Relaxed structures from a DFT study of these cases:
- bis(ethylbenzene)molybdenum adsorbed on a full inhibitor layer of butanal (bound by butanal → C4H7O* + ½ H2; 5.6 per nm²) on bare TiN(100)
- the reaction [C4H7O]* + Mo(PhEt)2 → [C4H7O]Mo(PhEt)* + PhEt (Mo(PhEt)2 = bis(ethylbenzene)molybdenum) at a full inhibitor layer of butanal (bound by butanal → C4H7O* + ½ H2; 5.6 per nm²) on bare TiN(100)
- the reaction Mo(PhEt)2 → Mo(PhEt)* + PhEt* (Mo(PhEt)2 = bis(ethylbenzene)molybdenum) at a full inhibitor layer of butanal (bound by butanal → C4H7O* + ½ H2; 5.6 per nm²) on bare TiN(100)
- bis(ethylbenzene)molybdenum adsorbed on a full inhibitor layer of butanal (bound by butanal → C4H7O* + ½ H2; 5.6 per nm²), less one molecule per cell, on bare TiN(100)
- the reaction [C4H7O]* + Mo(PhEt)2 → [C4H7O]Mo(PhEt)* + PhEt (Mo(PhEt)2 = bis(ethylbenzene)molybdenum) at a full inhibitor layer of butanal (bound by butanal → C4H7O* + ½ H2; 5.6 per nm²), less one molecule per cell, on bare TiN(100)
- the reaction Mo(PhEt)2 → C16H19Mo* + H* (by C-H scission, on the surface's metal atoms; Mo(PhEt)2 = bis(ethylbenzene)molybdenum) at a full inhibitor layer of butanal (bound by butanal → C4H7O* + ½ H2; 5.6 per nm²), less one molecule per cell, on bare TiN(100)
- the reaction Mo(PhEt)2 → Mo(PhEt)* + PhEt* (Mo(PhEt)2 = bis(ethylbenzene)molybdenum) at a full inhibitor layer of butanal (bound by butanal → C4H7O* + ½ H2; 5.6 per nm²), less one molecule per cell, on bare TiN(100)

They can include metastable forms and reference structures, such as a clean host or a free molecule. Learned potentials proposed many of the starting structures, and made any amorphous part.

A slab (C36H63N80O9Ti80), relaxed in r2SCAN+rVV10 with the first 80 atoms held:
268
Lattice="13.3585 0 0 0 13.3585 0 0 0 27.5" pbc="T T F"
N 0 0 6
N 6.679 0 6
Ti 4.676 0.668 6
Ti 11.355 0.668 6
N 2.672 1.336 6
N 9.351 1.336 6
Ti 0.668 2.004 6
Ti 7.347 2.004 6
N 5.343 2.672 6
N 12.023 2.672 6
Ti 3.34 3.34 6
Ti 10.019 3.34 6
N 1.336 4.008 6
N 8.015 4.008 6
Ti 6.011 4.676 6
Ti 12.691 4.676 6
N 4.008 5.343 6
N 10.687 5.343 6
Ti 2.004 6.011 6
Ti 8.683 6.011 6
N 0 6.679 6
N 6.679 6.679 6
Ti 4.676 7.347 6
Ti 11.355 7.347 6
N 2.672 8.015 6
N 9.351 8.015 6
Ti 0.668 8.683 6
Ti 7.347 8.683 6
N 5.343 9.351 6
N 12.023 9.351 6
Ti 3.34 10.019 6
Ti 10.019 10.019 6
N 1.336 10.687 6
N 8.015 10.687 6
Ti 6.011 11.355 6
Ti 12.691 11.355 6
N 4.008 12.023 6
N 10.687 12.023 6
Ti 2.004 12.691 6
Ti 8.683 12.691 6
Ti 0 0 8.112
Ti 6.679 0 8.112
N 4.676 0.668 8.112
N 11.355 0.668 8.112
Ti 2.672 1.336 8.112
Ti 9.351 1.336 8.112
N 0.668 2.004 8.112
N 7.347 2.004 8.112
Ti 5.343 2.672 8.112
Ti 12.023 2.672 8.112
N 3.34 3.34 8.112
N 10.019 3.34 8.112
Ti 1.336 4.008 8.112
Ti 8.015 4.008 8.112
N 6.011 4.676 8.112
N 12.691 4.676 8.112
Ti 4.008 5.343 8.112
Ti 10.687 5.343 8.112
N 2.004 6.011 8.112
N 8.683 6.011 8.112
Ti 0 6.679 8.112
Ti 6.679 6.679 8.112
N 4.676 7.347 8.112
N 11.355 7.347 8.112
Ti 2.672 8.015 8.112
Ti 9.351 8.015 8.112
N 0.668 8.683 8.112
N 7.347 8.683 8.112
Ti 5.343 9.351 8.112
Ti 12.023 9.351 8.112
N 3.34 10.019 8.112
N 10.019 10.019 8.112
Ti 1.336 10.687 8.112
Ti 8.015 10.687 8.112
N 6.011 11.355 8.112
N 12.691 11.355 8.112
Ti 4.008 12.023 8.112
Ti 10.687 12.023 8.112
N 2.004 12.691 8.112
N 8.683 12.691 8.112
Ti 4.67 0.646 10.221
Ti 11.365 0.669 10.222
N 2.674 1.337 10.227
N 9.351 1.332 10.244
Ti 0.661 1.968 10.211
Ti 7.353 2.024 10.215
N 5.344 2.661 10.243
N 12.021 2.678 10.227
Ti 3.361 3.358 10.199
Ti 10.002 3.354 10.216
N 1.33 4.006 10.231
Ti 6.014 4.661 10.229
Ti 12.662 4.701 10.212
Ti 2.033 6.024 10.233
Ti 8.722 6.008 10.23
N 0.002 6.683 10.242
N 6.69 6.682 10.249
Ti 4.661 7.344 10.223
Ti 11.339 7.366 10.239
Ti 0.653 8.68 10.232
Ti 7.361 8.714 10.234
Ti 3.369 10.022 10.23
Ti 10.02 9.993 10.236
N 1.339 10.681 10.235
Ti 6.004 11.33 10.224
Ti 12.684 11.365 10.225
N 10.681 12.018 10.24
Ti 1.999 12.686 10.221
Ti 8.676 12.668 10.222
N 6.679 13.355 10.237
N 8.014 4.015 10.271
N 4.016 5.343 10.261
N 10.692 5.352 10.27
N 2.668 8.024 10.251
N 9.344 8.014 10.281
N 5.349 9.34 10.278
N 12.023 9.355 10.274
N 8.017 10.687 10.276
N 4.008 12.022 10.265
N 0 13.353 10.265
Ti 6.67 0.003 12.212
Ti 2.666 1.328 12.206
Ti 12.037 2.669 12.206
Ti 1.347 4.014 12.202
Ti 0.022 6.679 12.248
Ti 6.666 6.657 12.218
Ti 1.326 10.697 12.213
Ti 10.694 12.043 12.226
N 4.673 0.675 12.331
N 11.349 0.68 12.333
Ti 9.33 1.332 12.302
N 0.676 2.016 12.331
N 7.325 1.981 12.294
Ti 5.336 2.677 12.288
N 3.316 3.321 12.265
N 10.046 3.339 12.26
N 6.042 4.669 12.328
N 12.717 4.667 12.322
N 8.677 5.997 12.326
N 4.68 7.307 12.29
N 11.366 7.36 12.317
Ti 2.68 7.987 12.325
N 0.682 8.692 12.335
N 7.327 8.678 12.335
N 3.323 10.041 12.273
N 10.022 10.04 12.32
N 6.004 11.359 12.328
N 12.695 11.374 12.311
N 2.001 12.694 12.319
N 8.685 12.709 12.318
N 2.006 5.996 12.367
Ti 8.023 3.996 12.463
Ti 3.994 5.324 12.459
Ti 10.71 5.345 12.537
Ti 5.343 9.35 12.465
Ti 4.003 12.041 12.545
Ti 13.349 0.017 12.56
Ti 9.344 8.021 12.551
Ti 12.032 9.358 12.565
Ti 8.017 10.714 12.564
O 4.142 4.967 14.348
O 4.937 9.13 14.345
O 13.354 0.085 14.402
O 8.246 3.58 14.358
O 10.779 5.308 14.361
H 0.037 7.243 14.414
O 9.188 8.024 14.385
O 12.049 9.481 14.384
O 7.948 10.884 14.399
O 3.921 12.071 14.398
H 3.497 2.457 14.718
C 9.139 2.665 14.681
C 3.676 8.98 14.711
H 7.929 0.933 14.831
C 8.943 1.325 14.832
H 10.153 3.041 14.849
H 10.986 0.68 14.922
C 4.892 4.004 14.867
H 3.534 6.873 14.891
C 2.998 7.816 14.923
H 3.136 9.911 14.876
C 4.519 2.706 14.997
H 13.28 2.67 14.976
H 1.024 5.865 15.038
H 5.783 0.96 15.114
H 7.285 8.401 15.066
H 6.194 11.675 15.119
H 5.876 4.321 15.217
H 9.809 12.77 15.231
C 0.611 6.85 15.267
C 10.036 0.468 15.417
C 8.297 8.125 15.373
C 7.2 11.352 15.403
H 2.369 12.969 15.393
C 11.58 9.943 15.543
C 3.182 12.247 15.493
C 0.163 0.678 15.578
C 10.301 5.355 15.599
H 9.259 5.654 15.681
C 1.693 7.846 15.678
H 1.273 8.856 15.653
H 10.501 9.837 15.67
C 5.277 1.671 15.785
C 0.123 1.998 15.811
H 13.219 6.737 16.052
H 4.54 1.051 16.306
H 7.042 2.834 16.328
H 0.071 10.557 16.304
H 0.327 13.334 16.394
H 12.061 4.725 16.51
C 12.36 10.479 16.492
C 3.385 11.58 16.639
C 11.026 5.012 16.669
H 1.929 7.646 16.733
C 8.595 7.915 16.662
H 4.21 10.874 16.679
C 7.608 11.375 16.68
C 6.268 2.229 16.799
C 10.208 0.704 16.916
H 9.621 7.661 16.921
H 8.603 10.996 16.904
H 0.935 3.522 17.04
H 10.416 1.761 17.105
C 0.315 2.625 17.159
H 11.037 0.116 17.31
H 6.762 1.413 17.328
H 6.704 8.522 17.42
H 9.304 0.432 17.46
H 5.748 2.85 17.533
H 12.708 2.993 17.528
H 5.877 12.339 17.461
H 1.696 12.387 17.647
C 7.591 7.983 17.767
C 11.854 10.909 17.829
H 10.766 11.026 17.793
C 6.718 11.741 17.825
H 1.906 1.349 17.899
C 2.54 11.727 17.86
H 7.251 6.971 18.028
C 10.502 4.999 18.066
H 9.479 5.39 18.075
H 2.108 10.751 18.118
H 12.263 11.895 18.082
C 0.934 1.729 18.222
H 6.27 10.819 18.225
H 0.296 0.871 18.45
H 10.434 3.965 18.431
H 7.727 0.102 18.716
H 11.438 6.842 18.721
H 11.756 8.961 18.765
H 8.524 9.639 18.82
C 12.225 9.929 18.944
H 3.747 13.232 18.863
H 12.406 5.404 19.026
C 11.385 5.795 19.026
C 8.163 8.631 19.026
H 13.305 9.772 18.986
C 7.407 12.454 18.986
C 3.311 12.252 19.073
H 1.077 2.284 19.15
H 4.128 11.578 19.337
H 8.293 11.905 19.316
H 9.009 8.051 19.405
H 7.417 8.692 19.821
H 6.732 12.54 19.839
H 11.896 10.295 19.92
H 2.657 12.348 19.942
H 11.009 5.752 20.05

A slab (C44H73MoN80O9Ti80), relaxed in r2SCAN+rVV10 with the first 80 atoms held:
287
Lattice="13.3585 0 0 0 13.3585 0 0 0 32.5" pbc="T T F"
N 0 0 6
N 6.679 0 6
Ti 4.676 0.668 6
Ti 11.355 0.668 6
N 2.672 1.336 6
N 9.351 1.336 6
Ti 0.668 2.004 6
Ti 7.347 2.004 6
N 5.343 2.672 6
N 12.023 2.672 6
Ti 3.34 3.34 6
Ti 10.019 3.34 6
N 1.336 4.008 6
N 8.015 4.008 6
Ti 6.011 4.676 6
Ti 12.691 4.676 6
N 4.008 5.343 6
N 10.687 5.343 6
Ti 2.004 6.011 6
Ti 8.683 6.011 6
N 0 6.679 6
N 6.679 6.679 6
Ti 4.676 7.347 6
Ti 11.355 7.347 6
N 2.672 8.015 6
N 9.351 8.015 6
Ti 0.668 8.683 6
Ti 7.347 8.683 6
N 5.343 9.351 6
N 12.023 9.351 6
Ti 3.34 10.019 6
Ti 10.019 10.019 6
N 1.336 10.687 6
N 8.015 10.687 6
Ti 6.011 11.355 6
Ti 12.691 11.355 6
N 4.008 12.023 6
N 10.687 12.023 6
Ti 2.004 12.691 6
Ti 8.683 12.691 6
Ti 0 0 8.112
Ti 6.679 0 8.112
N 4.676 0.668 8.112
N 11.355 0.668 8.112
Ti 2.672 1.336 8.112
Ti 9.351 1.336 8.112
N 0.668 2.004 8.112
N 7.347 2.004 8.112
Ti 5.343 2.672 8.112
Ti 12.023 2.672 8.112
N 3.34 3.34 8.112
N 10.019 3.34 8.112
Ti 1.336 4.008 8.112
Ti 8.015 4.008 8.112
N 6.011 4.676 8.112
N 12.691 4.676 8.112
Ti 4.008 5.343 8.112
Ti 10.687 5.343 8.112
N 2.004 6.011 8.112
N 8.683 6.011 8.112
Ti 0 6.679 8.112
Ti 6.679 6.679 8.112
N 4.676 7.347 8.112
N 11.355 7.347 8.112
Ti 2.672 8.015 8.112
Ti 9.351 8.015 8.112
N 0.668 8.683 8.112
N 7.347 8.683 8.112
Ti 5.343 9.351 8.112
Ti 12.023 9.351 8.112
N 3.34 10.019 8.112
N 10.019 10.019 8.112
Ti 1.336 10.687 8.112
Ti 8.015 10.687 8.112
N 6.011 11.355 8.112
N 12.691 11.355 8.112
Ti 4.008 12.023 8.112
Ti 10.687 12.023 8.112
N 2.004 12.691 8.112
N 8.683 12.691 8.112
Ti 4.671 0.648 10.226
Ti 11.363 0.667 10.219
N 2.675 1.334 10.227
N 9.35 1.332 10.246
Ti 0.664 1.967 10.2
Ti 7.349 2.024 10.217
N 5.341 2.662 10.24
N 12.02 2.676 10.221
Ti 3.36 3.35 10.203
Ti 9.997 3.351 10.212
N 1.331 4.005 10.23
Ti 6.014 4.657 10.238
Ti 12.662 4.698 10.212
Ti 2.032 6.018 10.229
Ti 8.717 6.013 10.228
N -0.001 6.683 10.241
Ti 4.676 7.359 10.223
Ti 11.335 7.365 10.237
N 2.669 8.026 10.236
Ti 0.645 8.686 10.225
Ti 7.363 8.715 10.241
Ti 3.376 10.024 10.23
Ti 10.017 9.991 10.239
N 1.34 10.681 10.24
Ti 6.002 11.32 10.23
Ti 12.683 11.363 10.23
N 10.68 12.017 10.243
Ti 1.998 12.683 10.221
Ti 8.676 12.671 10.224
N 6.677 13.354 10.241
N 8.013 4.015 10.271
N 4.018 5.347 10.252
N 10.69 5.351 10.269
N 6.691 6.681 10.252
N 9.345 8.014 10.281
N 5.352 9.343 10.278
N 12.02 9.355 10.277
N 8.017 10.689 10.279
N 4.009 12.02 10.268
N -0.001 13.351 10.265
Ti 6.666 0.015 12.215
Ti 2.669 1.326 12.212
Ti 12.038 2.668 12.197
Ti 1.345 4.003 12.204
Ti 0.022 6.675 12.238
Ti 6.678 6.657 12.227
Ti 1.329 10.697 12.218
Ti 10.694 12.044 12.228
N 4.671 0.67 12.328
N 11.351 0.678 12.334
Ti 9.343 1.336 12.306
N 0.672 2.012 12.289
N 7.326 1.98 12.295
Ti 5.309 2.693 12.303
N 3.309 3.331 12.285
N 10.043 3.337 12.265
N 6.036 4.681 12.333
N 12.721 4.662 12.321
N 2 5.996 12.34
N 8.676 6 12.325
N 4.688 7.319 12.281
N 11.372 7.353 12.329
Ti 2.672 8.015 12.266
N 0.682 8.686 12.329
N 7.346 8.677 12.339
N 3.323 10.017 12.327
N 10.018 10.04 12.319
N 6.003 11.356 12.325
N 12.696 11.374 12.34
N 1.998 12.691 12.307
N 8.687 12.715 12.315
Ti 3.994 5.318 12.378
Ti 13.355 0.03 12.54
Ti 8.017 3.99 12.455
Ti 10.697 5.328 12.504
Ti 12.032 9.353 12.548
Ti 4.005 12.018 12.526
Ti 9.347 8.019 12.587
Ti 5.341 9.314 12.563
Ti 8.013 10.72 12.558
H 3.204 7.083 14.029
O 10.79 5.222 14.341
O 0.114 0.248 14.396
O 8.202 3.571 14.374
O 9.325 8.044 14.411
O 5.121 9.079 14.396
O 12.114 9.473 14.393
O 7.934 10.945 14.387
O 3.908 12.08 14.382
O 4.104 5.051 14.474
C 9.156 2.73 14.713
H 13.184 2.865 14.737
C 4.933 4.017 14.728
H 0.977 5.962 14.692
H 0.189 7.589 14.678
H 6.537 1.912 14.804
H 5.987 4.277 14.789
H 8.153 0.844 14.862
C 9.101 1.371 14.856
H 3.529 2.451 14.942
C 4.584 2.722 14.917
H 10.131 3.201 14.869
C 3.109 7.768 14.866
H 5.272 0.708 15.03
H 11.217 1.081 15.047
H 12.878 11.27 15.045
H 10.286 12.957 15.089
C 4.173 8.638 15.247
H 6.157 11.578 15.196
C 0.696 1.036 15.302
C 5.609 1.702 15.338
C 0.745 6.858 15.276
C 10.291 0.644 15.429
C 0.519 2.365 15.415
C 12.462 10.31 15.371
H 2.457 11.009 15.369
C 7.201 11.346 15.427
C 11.165 5.713 15.509
H 11.352 6.786 15.491
H 7.822 8.89 15.5
C 3.202 11.809 15.47
C 8.794 8.404 15.579
C 2.012 7.48 15.832
H 1.912 3.902 15.945
H 1.363 0.503 15.98
H 3.96 9.351 16.045
H 0.097 6.543 16.089
Mo 4.274 6.533 16.264
C 1.172 3.248 16.435
H 1.776 8.362 16.437
H 7.231 7.023 16.468
H 11.127 3.924 16.609
C 11.321 4.993 16.631
H 2.342 6.702 16.627
C 3.366 12.45 16.636
H 6.667 4.643 16.703
C 12.3 10.035 16.673
C 7.673 11.396 16.683
H 4.104 13.244 16.675
C 5.946 1.697 16.829
H 0.411 3.932 16.824
H 10.314 7.677 16.812
C 9.361 8.183 16.773
H 8.712 11.118 16.847
H 11.858 9.082 16.945
C 10.324 0.665 16.956
H 6.622 0.87 17.049
C 6.349 6.748 17.024
H 6.445 2.621 17.12
H 2.664 1.884 17.246
C 6.02 5.378 17.16
H 11.234 0.191 17.328
H 10.299 1.695 17.322
H 9.464 0.139 17.373
H 13.23 11.808 17.384
H 5.057 1.587 17.457
H 5.766 8.785 17.507
C 1.846 2.522 17.59
C 5.529 7.736 17.642
H 5.881 12.144 17.553
H 11.894 6.663 17.828
C 12.617 10.99 17.774
H 2.08 11.204 17.766
H 4.566 3.947 17.902
C 4.861 4.986 17.867
C 11.711 5.589 17.944
H 7.872 9.163 17.928
C 6.807 11.661 17.875
C 2.59 12.163 17.876
H 1.795 12.911 18.011
H 1.131 1.89 18.123
C 8.735 8.517 18.085
H 11.693 11.458 18.137
H 2.261 3.238 18.302
H 12.662 5.16 18.292
C 4.337 7.382 18.32
H 6.49 10.7 18.309
C 3.994 5.99 18.376
H 3.478 9.333 18.378
H 8.34 7.603 18.547
H 7.716 0.114 18.694
H 9.697 5.79 18.723
H 0.84 9.781 18.657
H 10.088 10.111 18.678
H 3.055 5.7 18.836
C 10.651 5.354 19.022
H 2.428 8.054 18.972
C 3.464 8.411 18.97
C 13.296 10.313 18.964
C 7.473 12.453 18.997
C 9.706 9.165 19.066
H 4.216 11.396 19.107
C 3.448 12.169 19.14
H 10.491 4.284 19.175
H 10.563 8.51 19.245
H 8.402 11.971 19.311
H 3.955 13.131 19.257
H 12.626 9.582 19.42
H 0.216 11.038 19.732
H 6.817 12.512 19.868
H 10.949 5.789 19.979
H 9.227 9.357 20.028
H 2.837 12.004 20.029
C 3.899 8.718 20.403
H 4.912 9.127 20.418
H 3.232 9.444 20.872
H 3.899 7.81 21.009
